Relaxed crystal structures

MgCdTe2 (P-4m2), relaxed in r2SCANh:
{"group": "P-4m2", "cell": {"a": 4.611, "c": 6.487}, "sites": [["Mg", "1a", 0, 0, 0], ["Cd", "1c", 0.5, 0.5, 0.5], ["Te", "2g", 0, 0.5, 0.2443]]}
